Relaxed structures from a DFT study of Pb on Hf's site in HfO2 (P21/c)

They can include metastable forms and reference structures, such as a clean host or a free molecule. Learned potentials proposed many of the starting structures, and made any amorphous part.

A periodic cell (Hf47O96Pb, charge +1, net moment 1 μB), relaxed in HSE06:
144
Lattice="-4.2489 10.3633 -5.2169 4.2489 10.3633 5.2169 11.0918 -5.1816 -5.2374" pbc="T T T"
Hf 7.74 5.397 -8.924
O 6.178 6.515 -7.96
O 6.649 3.843 -7.729
O 6.651 9.026 -7.735
O 8.492 6.046 -7.052
O 8.449 0.849 -7.023
O 3.368 6.05 -7.034
O 8.489 11.231 -7.038
Hf 5.086 4.966 -6.753
Hf 5.087 10.15 -6.755
Hf 7.298 2.379 -6.305
Hf 2.206 7.559 -6.321
Hf 7.299 7.554 -6.327
O 9.03 -1.728 -6.07
O 3.915 3.459 -6.036
O 9.02 3.458 -6.029
O 3.922 8.633 -6.042
O 9.018 8.636 -6.044
O -1.118 8.65 -5.97
O 10.847 -3.927 -5.35
O 5.733 1.254 -5.335
O 10.843 1.25 -5.345
O 5.734 6.436 -5.347
O 10.849 6.425 -5.348
O 0.615 6.451 -5.317
O 0.636 11.633 -5.337
O 5.743 11.62 -5.341
O 10.913 11.611 -5.304
O 6.219 3.925 -5.117
O 1.163 9.139 -5.107
O 6.225 9.104 -5.123
O 8.041 1.728 -4.418
O 2.923 6.915 -4.416
O 8.039 6.891 -4.442
O -2.169 12.056 -4.425
O 2.945 12.111 -4.418
O 8.055 12.076 -4.429
Hf 9.769 -2.375 -4.156
Hf 9.737 7.966 -4.156
Hf 4.657 2.806 -4.144
Hf 9.762 2.806 -4.142
Hf -0.302 8.045 -4.093
Hf 4.656 7.987 -4.144
Hf -0.463 13.161 -4.137
Hf 4.667 13.181 -4.14
Hf 9.75 13.173 -4.139
Hf 6.878 0.211 -3.707
Hf 11.984 0.207 -3.708
Hf 1.772 5.391 -3.691
Hf 6.867 5.392 -3.703
Hf 11.975 5.397 -3.715
Hf 11.895 10.492 -3.658
Hf 1.796 10.617 -3.694
Hf 6.87 10.573 -3.71
Hf 6.871 15.763 -3.706
O 8.599 -0.864 -3.438
O 3.48 4.31 -3.421
O 8.592 4.315 -3.423
O -1.658 9.402 -3.401
O 3.498 9.51 -3.425
O 8.595 9.49 -3.42
O 3.488 14.688 -3.413
O 8.593 14.683 -3.431
O 5.309 1.337 -2.732
O 10.425 1.334 -2.733
O 0.219 6.537 -2.701
O 5.303 6.514 -2.735
O 10.411 6.523 -2.732
O 0.191 11.686 -2.725
O 5.311 11.702 -2.73
O 10.397 11.697 -2.726
O 5.306 16.879 -2.719
O 5.788 -1.332 -2.508
O 5.79 3.846 -2.507
O 10.903 3.849 -2.515
O 0.649 3.852 -2.506
O 5.795 9.025 -2.511
O 10.895 9.028 -2.507
O 0.706 9.051 -2.493
O 0.67 14.198 -2.498
O 5.797 14.214 -2.507
O 2.499 0.868 -1.816
O 7.614 0.865 -1.812
O 2.504 6.04 -1.802
O 12.708 6.043 -1.817
O 7.615 6.055 -1.816
O 2.509 11.238 -1.798
O 7.606 11.227 -1.812
O 2.483 16.355 -1.78
Hf 4.237 -0.182 -1.545
Hf -0.896 4.984 -1.519
Hf 4.221 4.962 -1.529
Hf 9.334 4.97 -1.537
Hf -0.893 10.139 -1.514
Hf 9.308 10.149 -1.517
Hf 4.233 10.152 -1.533
Hf -0.892 15.322 -1.53
Hf 4.236 15.325 -1.523
Hf 1.321 2.375 -1.091
Hf 6.452 2.384 -1.098
Hf 11.556 2.374 -1.104
Hf 1.335 7.55 -1.074
Hf 6.436 7.555 -1.095
Hf 11.545 7.553 -1.087
Hf 1.328 12.738 -1.085
Hf 6.444 12.744 -1.097
Pb 1.348 17.986 -1.139
O 3.04 3.456 -0.806
O 8.166 3.467 -0.812
O 13.285 3.451 -0.822
O 3.049 8.639 -0.823
O 8.152 8.64 -0.801
O 3.059 13.805 -0.817
O 4.873 6.438 -0.132
O 9.981 6.437 -0.115
O 4.871 11.635 -0.116
O 0.241 3.923 0.109
O 5.353 3.925 0.105
O 10.48 3.927 0.098
O 0.24 9.101 0.11
O 5.353 9.118 0.095
O 10.464 9.104 0.1
O 0.219 14.269 0.118
O 5.361 14.298 0.103
O 0.244 19.482 0.119
O 2.061 6.9 0.799
O 7.169 6.907 0.812
O 12.296 6.909 0.787
O 2.051 12.117 0.828
O 7.188 12.088 0.79
O 2.182 17.214 0.938
Hf 3.775 7.988 1.056
Hf 8.894 7.985 1.085
Hf 3.789 13.171 1.07
Hf 6.003 5.383 1.504
Hf 6.011 10.593 1.505
O 2.622 14.762 1.743
O 2.608 4.299 1.81
O 2.607 9.507 1.789
O 7.715 9.488 1.811
O 4.412 6.493 2.445
O 4.439 11.704 2.489
O 4.888 9.059 2.673
Hf 3.325 10.165 3.687

A periodic cell (Hf47O96Pb, charge -2), relaxed in HSE06:
144
Lattice="-4.2489 10.3633 -5.2169 4.2489 10.3633 5.2169 11.0918 -5.1816 -5.2374" pbc="T T T"
Hf 7.718 5.426 -8.924
O 6.162 6.525 -7.958
O 6.646 3.852 -7.697
O 6.645 9.023 -7.737
O 8.427 0.807 -6.954
O 3.358 6.053 -7.025
O 8.473 6.058 -7.017
O 8.462 11.218 -7.035
Hf 5.08 4.969 -6.758
Hf 5.084 10.142 -6.764
Hf 7.294 2.376 -6.307
Hf 2.176 7.572 -6.293
Hf 7.317 7.575 -6.316
O 9.023 3.445 -6.057
O 3.943 8.612 -6.058
O 9.016 -1.733 -6.043
O 3.92 3.455 -6.033
O -0.892 8.641 -5.971
O 9.034 8.653 -6.034
O 10.837 -3.84 -5.381
O 10.823 1.266 -5.351
O 5.757 6.44 -5.354
O 10.838 6.436 -5.355
O 5.729 11.603 -5.357
O 5.727 1.253 -5.316
O 0.647 6.41 -5.314
O 0.631 11.628 -5.329
O 10.661 11.49 -5.187
O 6.216 3.932 -5.108
O 1.285 9.122 -5.068
O 6.234 9.112 -5.128
O 11.132 14.468 -5.035
O 8.024 1.76 -4.393
O 2.959 6.893 -4.421
O 8.045 6.932 -4.415
O -2.187 12.087 -4.426
O 2.949 12.085 -4.428
O 7.982 12.13 -4.399
Hf 9.768 -2.374 -4.166
Hf 9.763 2.806 -4.153
Hf 4.664 7.983 -4.157
Hf 9.778 8.007 -4.159
Hf 4.683 13.152 -4.157
Hf 4.657 2.814 -4.139
Hf -0.442 7.989 -4.096
Hf -0.469 13.168 -4.129
Hf 9.757 13.163 -4.145
Hf 6.877 0.219 -3.708
Hf 11.988 0.21 -3.711
Hf 1.765 5.393 -3.697
Hf 6.881 5.405 -3.715
Hf 11.959 5.394 -3.722
Hf 1.785 10.58 -3.697
Hf 6.878 10.577 -3.708
Hf 11.965 10.596 -3.695
Hf 6.871 15.762 -3.696
O 8.602 -0.846 -3.452
O 8.604 4.341 -3.453
O 3.535 14.653 -3.496
O 3.493 4.321 -3.423
O -1.643 9.521 -3.425
O 3.518 9.499 -3.422
O 8.6 9.512 -3.426
O 8.568 14.679 -3.408
O 5.32 6.519 -2.756
O 10.411 1.333 -2.745
O 5.329 1.364 -2.729
O 0.226 6.503 -2.692
O 10.397 6.527 -2.735
O 0.193 11.68 -2.725
O 5.31 11.688 -2.728
O 10.403 11.721 -2.667
O 5.303 16.885 -2.722
O 5.804 -1.323 -2.521
O 10.872 3.842 -2.516
O 0.689 3.874 -2.498
O 5.803 3.859 -2.504
O 0.669 9.026 -2.493
O 5.811 9.019 -2.528
O 10.889 9.028 -2.512
O 0.666 14.167 -2.514
O 5.819 14.19 -2.515
O 2.487 0.844 -1.801
O 7.604 0.844 -1.804
O 7.611 6.033 -1.809
O 2.527 6.063 -1.814
O 12.696 6.059 -1.826
O 2.51 11.207 -1.8
O 7.606 11.215 -1.797
O 2.515 16.178 -1.85
Hf 4.235 15.301 -1.551
Hf 4.262 -0.179 -1.535
Hf -0.907 4.968 -1.522
Hf 4.233 4.971 -1.533
Hf 9.334 4.97 -1.539
Hf -0.901 10.149 -1.533
Hf 4.239 10.137 -1.537
Hf 9.337 10.156 -1.527
Hf -0.865 15.359 -1.522
Hf 1.324 2.384 -1.105
Hf 6.452 2.383 -1.094
Hf 11.551 2.373 -1.11
Hf 1.32 7.546 -1.086
Hf 6.444 7.56 -1.107
Hf 11.538 7.565 -1.097
Hf 1.334 12.73 -1.09
Hf 6.446 12.736 -1.084
Pb 1.389 17.998 -1.116
O 8.186 3.428 -0.857
O 13.25 3.438 -0.836
O 3.054 3.467 -0.812
O 3.038 8.645 -0.814
O 8.177 8.628 -0.818
O 3.095 13.744 -0.835
O 4.896 6.445 -0.178
O 9.98 6.441 -0.12
O 4.886 11.599 -0.117
O 5.381 9.093 0.046
O 5.359 3.912 0.099
O 10.47 3.936 0.087
O 0.234 3.95 0.101
O 0.22 9.11 0.098
O 10.469 9.111 0.1
O 0.293 14.252 0.106
O 5.372 14.268 0.116
O 2.04 6.89 0.779
O 7.173 6.917 0.81
O 12.289 6.909 0.793
O 2.071 12.062 0.804
O 7.188 12.112 0.807
O 2.127 17.247 1.036
Hf 3.773 7.987 1.063
Hf 8.89 7.992 1.084
Hf 3.781 13.176 1.082
Hf 6.017 5.375 1.513
Hf 5.987 10.576 1.503
O 2.565 4.261 1.814
O 2.474 9.421 1.814
O 7.725 9.506 1.793
O 2.605 14.654 1.816
O 4.317 6.382 2.314
O 4.763 9.215 2.507
O 4.435 11.761 2.494
Hf 3.312 10.161 3.682

A periodic cell (Hf47O96Pb, charge -1, net moment 1 μB), relaxed in HSE06:
144
Lattice="-4.2489 10.3633 -5.2169 4.2489 10.3633 5.2169 11.0918 -5.1816 -5.2374" pbc="T T T"
Hf 7.727 5.415 -8.921
O 6.166 6.521 -7.954
O 6.647 3.85 -7.709
O 6.645 9.026 -7.732
O 8.449 0.832 -6.989
O 3.36 6.053 -7.026
O 8.476 6.056 -7.023
O 8.467 11.223 -7.035
Hf 5.081 4.968 -6.755
Hf 5.083 10.146 -6.757
Hf 7.298 2.376 -6.311
Hf 2.182 7.564 -6.301
Hf 7.309 7.568 -6.315
O 9.016 -1.727 -6.037
O 3.915 3.457 -6.033
O 9.023 3.452 -6.046
O 3.924 8.627 -6.044
O 9.028 8.649 -6.034
O -1.015 8.656 -5.981
O 10.839 -3.874 -5.365
O 10.843 6.437 -5.351
O 5.731 1.255 -5.326
O 10.833 1.26 -5.347
O 0.635 6.423 -5.321
O 5.746 6.44 -5.348
O 0.63 11.627 -5.332
O 5.731 11.611 -5.348
O 10.734 11.545 -5.247
O 6.217 3.93 -5.112
O 1.195 9.116 -5.083
O 6.225 9.11 -5.122
O 11.219 14.4 -5.071
O 8.033 1.743 -4.407
O 2.943 6.899 -4.419
O 8.043 6.92 -4.419
O -2.184 12.083 -4.421
O 2.942 12.085 -4.426
O 8.008 12.112 -4.408
Hf 9.766 -2.375 -4.156
Hf 9.77 7.999 -4.154
Hf 4.655 2.811 -4.142
Hf 9.763 2.806 -4.149
Hf -0.432 7.994 -4.096
Hf 4.657 7.985 -4.149
Hf -0.468 13.168 -4.13
Hf 4.668 13.161 -4.149
Hf 9.758 13.166 -4.142
Hf 6.876 0.217 -3.707
Hf 11.984 0.211 -3.708
Hf 1.762 5.393 -3.697
Hf 6.876 5.402 -3.71
Hf 11.969 5.397 -3.718
Hf 1.775 10.584 -3.697
Hf 6.873 10.578 -3.706
Hf 11.971 10.583 -3.697
Hf 6.871 15.762 -3.7
O 3.507 14.659 -3.456
O 8.596 -0.856 -3.438
O 3.485 4.316 -3.423
O 8.598 4.328 -3.439
O -1.639 9.507 -3.412
O 3.497 9.497 -3.421
O 8.595 9.505 -3.426
O 8.579 14.682 -3.416
O 10.412 1.334 -2.738
O 5.319 1.352 -2.731
O 0.21 6.508 -2.701
O 5.312 6.518 -2.746
O 10.404 6.523 -2.735
O 0.192 11.686 -2.724
O 5.306 11.693 -2.728
O 10.408 11.71 -2.693
O 5.304 16.883 -2.724
O 5.796 -1.327 -2.511
O 10.886 3.845 -2.513
O 0.68 3.859 -2.498
O 5.794 3.854 -2.506
O 0.674 9.027 -2.49
O 5.797 9.024 -2.517
O 10.891 9.028 -2.51
O 0.667 14.183 -2.509
O 5.805 14.199 -2.509
O 2.495 0.859 -1.807
O 7.607 0.856 -1.808
O 7.611 6.042 -1.812
O 2.513 6.056 -1.812
O 12.705 6.057 -1.824
O 2.505 11.22 -1.804
O 7.608 11.222 -1.804
O 2.511 16.267 -1.844
Hf 4.251 -0.183 -1.536
Hf -0.903 4.964 -1.519
Hf 4.225 4.967 -1.533
Hf 9.334 4.97 -1.538
Hf -0.9 10.149 -1.524
Hf 4.228 10.142 -1.533
Hf 9.333 10.153 -1.53
Hf -0.878 15.345 -1.523
Hf 4.234 15.31 -1.538
Hf 1.323 2.379 -1.096
Hf 6.448 2.382 -1.094
Hf 11.552 2.374 -1.104
Hf 1.322 7.548 -1.082
Hf 6.441 7.559 -1.102
Hf 11.541 7.563 -1.096
Hf 1.329 12.735 -1.088
Hf 6.443 12.736 -1.087
Pb 1.379 17.968 -1.094
O 8.172 3.446 -0.835
O 3.047 3.464 -0.808
O 13.256 3.451 -0.827
O 3.039 8.641 -0.814
O 8.166 8.636 -0.814
O 3.073 13.779 -0.821
O 4.885 6.441 -0.158
O 9.98 6.441 -0.121
O 4.88 11.608 -0.116
O 0.235 3.938 0.108
O 5.354 3.916 0.099
O 10.467 3.933 0.094
O 0.229 9.108 0.108
O 5.364 9.1 0.075
O 10.466 9.109 0.102
O 0.269 14.267 0.11
O 5.364 14.277 0.113
O 2.05 6.896 0.791
O 7.175 6.911 0.801
O 12.29 6.907 0.793
O 2.068 12.073 0.804
O 7.186 12.097 0.801
O 2.111 17.251 0.947
Hf 3.775 7.985 1.068
Hf 8.892 7.99 1.081
Hf 3.781 13.172 1.084
Hf 6.009 5.381 1.503
Hf 5.995 10.578 1.51
O 2.581 4.28 1.811
O 2.544 9.464 1.805
O 7.723 9.499 1.799
O 2.606 14.66 1.816
O 4.358 6.426 2.372
O 4.435 11.727 2.493
O 4.832 9.132 2.603
Hf 3.324 10.159 3.691

A periodic cell (Hf47O96Pb), relaxed in HSE06:
144
Lattice="-4.2489 10.3633 -5.2169 4.2489 10.3633 5.2169 11.0918 -5.1816 -5.2374" pbc="T T T"
Hf 7.74 5.405 -8.92
O 6.17 6.517 -7.951
O 6.647 3.847 -7.724
O 6.647 9.028 -7.729
O 8.469 0.852 -7.022
O 3.362 6.052 -7.03
O 8.479 6.053 -7.032
O 8.474 11.229 -7.04
Hf 5.082 4.968 -6.752
Hf 5.082 10.147 -6.753
Hf 7.304 2.375 -6.318
Hf 2.188 7.559 -6.308
Hf 7.302 7.561 -6.315
O 9.019 -1.726 -6.035
O 3.911 3.459 -6.032
O 9.024 3.456 -6.041
O -1.118 8.65 -6.003
O 3.911 8.638 -6.033
O 9.022 8.643 -6.038
O 10.843 -3.912 -5.35
O 5.737 1.256 -5.342
O 10.843 1.253 -5.346
O 0.628 6.432 -5.327
O 5.738 6.438 -5.343
O 10.85 6.439 -5.349
O 0.629 11.625 -5.336
O 5.735 11.618 -5.342
O 10.825 11.613 -5.333
O 6.219 3.927 -5.118
O 1.128 9.112 -5.1
O 6.218 9.107 -5.117
O 8.041 1.729 -4.423
O 2.932 6.903 -4.417
O 8.045 6.907 -4.427
O -2.181 12.082 -4.416
O 2.936 12.088 -4.422
O 8.038 12.087 -4.423
Hf 9.763 7.99 -4.151
Hf 9.763 -2.378 -4.149
Hf 4.656 2.808 -4.146
Hf 9.764 2.805 -4.148
Hf -0.428 7.991 -4.103
Hf 4.651 7.987 -4.142
Hf -0.464 13.166 -4.136
Hf 4.656 13.171 -4.141
Hf 9.753 13.171 -4.139
Hf 6.876 0.214 -3.709
Hf 11.979 0.211 -3.71
Hf 1.761 5.391 -3.698
Hf 6.873 5.398 -3.707
Hf 11.979 5.397 -3.717
Hf 1.767 10.585 -3.698
Hf 6.869 10.577 -3.705
Hf 11.984 10.569 -3.7
Hf 6.868 15.763 -3.703
O 8.592 -0.866 -3.429
O 3.479 4.31 -3.424
O 8.593 4.316 -3.429
O -1.634 9.495 -3.409
O 3.484 9.498 -3.42
O 8.589 9.495 -3.425
O 3.483 14.674 -3.422
O 8.585 14.68 -3.422
O 5.31 1.339 -2.734
O 10.414 1.334 -2.735
O 0.197 6.509 -2.711
O 5.307 6.516 -2.737
O 10.413 6.518 -2.738
O 0.192 11.691 -2.724
O 5.305 11.698 -2.728
O 10.415 11.697 -2.734
O 5.303 16.881 -2.726
O 5.791 -1.331 -2.508
O 0.673 3.842 -2.498
O 5.789 3.847 -2.509
O 10.899 3.846 -2.513
O 0.678 9.026 -2.493
O 5.787 9.029 -2.506
O 10.896 9.027 -2.511
O 0.667 14.196 -2.506
O 5.79 14.209 -2.504
O 2.5 0.864 -1.81
O 7.611 0.866 -1.815
O 2.502 6.046 -1.809
O 7.614 6.05 -1.817
O 12.715 6.053 -1.823
O 2.502 11.231 -1.807
O 7.612 11.231 -1.815
O 2.495 16.36 -1.832
Hf 4.239 -0.195 -1.538
Hf -0.897 4.959 -1.517
Hf 4.219 4.963 -1.535
Hf 9.334 4.968 -1.538
Hf -0.895 10.148 -1.521
Hf 4.221 10.146 -1.529
Hf 9.33 10.149 -1.535
Hf -0.893 15.327 -1.531
Hf 4.226 15.324 -1.527
Hf 1.324 2.372 -1.088
Hf 6.446 2.38 -1.096
Hf 11.551 2.373 -1.101
Hf 1.323 7.549 -1.084
Hf 6.44 7.557 -1.098
Hf 11.545 7.56 -1.097
Hf 1.327 12.739 -1.088
Hf 6.44 12.737 -1.094
Pb 1.347 17.954 -1.078
O 3.044 3.457 -0.809
O 8.161 3.461 -0.817
O 13.263 3.462 -0.817
O 3.041 8.637 -0.816
O 8.157 8.644 -0.812
O 3.052 13.812 -0.807
O 4.874 6.437 -0.138
O 9.982 6.439 -0.123
O 4.876 11.618 -0.118
O 0.238 3.925 0.113
O 5.352 3.92 0.098
O 10.467 3.928 0.1
O 0.238 9.106 0.113
O 5.35 9.107 0.104
O 10.465 9.107 0.1
O 0.242 14.289 0.112
O 5.357 14.283 0.109
O 0.209 19.511 0.128
O 2.057 6.899 0.798
O 7.178 6.904 0.793
O 12.292 6.903 0.791
O 2.066 12.083 0.804
O 7.186 12.083 0.795
O 2.096 17.257 0.864
Hf 3.774 7.979 1.068
Hf 8.895 7.987 1.078
Hf 3.785 13.165 1.083
Hf 6.004 5.389 1.498
Hf 6.011 10.581 1.513
O 2.601 4.301 1.804
O 2.607 9.495 1.801
O 7.722 9.491 1.802
O 2.61 14.665 1.813
O 4.406 6.478 2.436
O 4.44 11.693 2.492
O 4.892 9.036 2.697
Hf 3.33 10.158 3.697

A periodic cell (Hf47O96Pb, charge -1, net moment 1 μB), relaxed in HSE06:
144
Lattice="-4.2489 10.3633 -5.2169 4.2489 10.3633 5.2169 11.0918 -5.1816 -5.2374" pbc="T T T"
Hf 7.729 5.414 -8.924
O 6.167 6.521 -7.957
O 6.648 3.849 -7.711
O 6.646 9.025 -7.734
O 8.451 0.832 -6.992
O 3.361 6.052 -7.029
O 8.477 6.055 -7.025
O 8.468 11.223 -7.038
Hf 5.082 4.967 -6.757
Hf 5.084 10.145 -6.76
Hf 7.299 2.375 -6.313
Hf 2.184 7.563 -6.303
Hf 7.311 7.567 -6.317
O 9.017 -1.728 -6.039
O 3.916 3.456 -6.035
O 9.024 3.451 -6.048
O 3.926 8.627 -6.046
O 9.029 8.648 -6.036
O -1.014 8.655 -5.983
O 10.84 -3.875 -5.367
O 5.747 6.439 -5.35
O 10.844 6.436 -5.353
O 5.732 11.61 -5.351
O 5.732 1.254 -5.328
O 10.835 1.259 -5.349
O 0.636 6.422 -5.324
O 0.631 11.626 -5.334
O 10.736 11.544 -5.249
O 6.218 3.929 -5.114
O 1.196 9.115 -5.085
O 6.226 9.109 -5.124
O 11.22 14.399 -5.073
O 8.034 1.742 -4.409
O 2.944 6.898 -4.421
O 8.045 6.919 -4.422
O -2.183 12.082 -4.424
O 2.943 12.084 -4.428
O 8.009 12.111 -4.411
Hf 9.767 -2.376 -4.159
Hf 9.765 2.805 -4.151
Hf 4.658 7.985 -4.151
Hf 9.771 7.998 -4.156
Hf 4.67 13.16 -4.151
Hf 4.656 2.81 -4.144
Hf -0.431 7.993 -4.098
Hf -0.467 13.167 -4.133
Hf 9.759 13.166 -4.145
Hf 6.877 0.216 -3.709
Hf 11.985 0.21 -3.711
Hf 1.763 5.392 -3.699
Hf 6.878 5.401 -3.713
Hf 11.97 5.396 -3.72
Hf 1.776 10.583 -3.699
Hf 6.875 10.578 -3.708
Hf 11.972 10.582 -3.699
Hf 6.872 15.762 -3.702
O 3.508 14.658 -3.458
O 8.597 -0.857 -3.441
O 3.486 4.315 -3.425
O 8.599 4.327 -3.441
O -1.638 9.506 -3.415
O 3.498 9.496 -3.423
O 8.596 9.504 -3.428
O 8.58 14.681 -3.418
O 10.413 1.333 -2.741
O 5.32 1.351 -2.733
O 0.211 6.507 -2.703
O 5.313 6.517 -2.748
O 10.405 6.522 -2.737
O 0.193 11.685 -2.726
O 5.308 11.692 -2.73
O 10.409 11.709 -2.696
O 5.305 16.882 -2.726
O 5.797 -1.328 -2.513
O 10.888 3.844 -2.516
O 0.682 3.858 -2.5
O 5.795 3.853 -2.508
O 0.675 9.026 -2.493
O 5.798 9.023 -2.519
O 10.892 9.027 -2.512
O 0.668 14.182 -2.512
O 5.806 14.198 -2.512
O 2.496 0.858 -1.81
O 7.608 0.855 -1.811
O 7.612 6.041 -1.814
O 2.514 6.055 -1.814
O 12.707 6.056 -1.826
O 2.506 11.219 -1.806
O 7.609 11.221 -1.807
O 2.512 16.266 -1.846
Hf 4.252 -0.184 -1.538
Hf -0.902 4.963 -1.521
Hf 4.226 4.966 -1.536
Hf 9.335 4.969 -1.54
Hf -0.898 10.148 -1.527
Hf 4.229 10.141 -1.535
Hf 9.334 10.152 -1.532
Hf -0.877 15.344 -1.525
Hf 4.235 15.309 -1.541
Hf 1.324 2.378 -1.098
Hf 6.449 2.381 -1.097
Hf 11.553 2.373 -1.106
Hf 1.323 7.547 -1.085
Hf 6.442 7.558 -1.104
Hf 11.543 7.562 -1.099
Hf 1.33 12.734 -1.09
Hf 6.444 12.735 -1.09
Pb 1.38 17.967 -1.097
O 8.173 3.445 -0.838
O 3.048 3.463 -0.811
O 13.258 3.45 -0.829
O 3.04 8.64 -0.816
O 8.167 8.635 -0.816
O 3.074 13.778 -0.823
O 4.886 6.44 -0.16
O 9.982 6.44 -0.124
O 4.881 11.607 -0.119
O 0.236 3.937 0.106
O 5.356 3.915 0.097
O 10.469 3.932 0.092
O 0.23 9.107 0.105
O 5.365 9.099 0.073
O 10.467 9.108 0.1
O 0.27 14.266 0.108
O 5.365 14.276 0.11
O 2.051 6.895 0.789
O 7.176 6.91 0.799
O 12.291 6.906 0.79
O 2.069 12.072 0.801
O 7.187 12.096 0.799
O 2.112 17.25 0.945
Hf 3.776 7.984 1.066
Hf 8.893 7.989 1.079
Hf 3.782 13.171 1.081
Hf 6.01 5.381 1.5
Hf 5.997 10.577 1.508
O 2.582 4.279 1.809
O 2.545 9.463 1.803
O 7.724 9.498 1.797
O 2.608 14.659 1.813
O 4.359 6.425 2.37
O 4.436 11.727 2.49
O 4.833 9.131 2.601
Hf 3.325 10.158 3.689
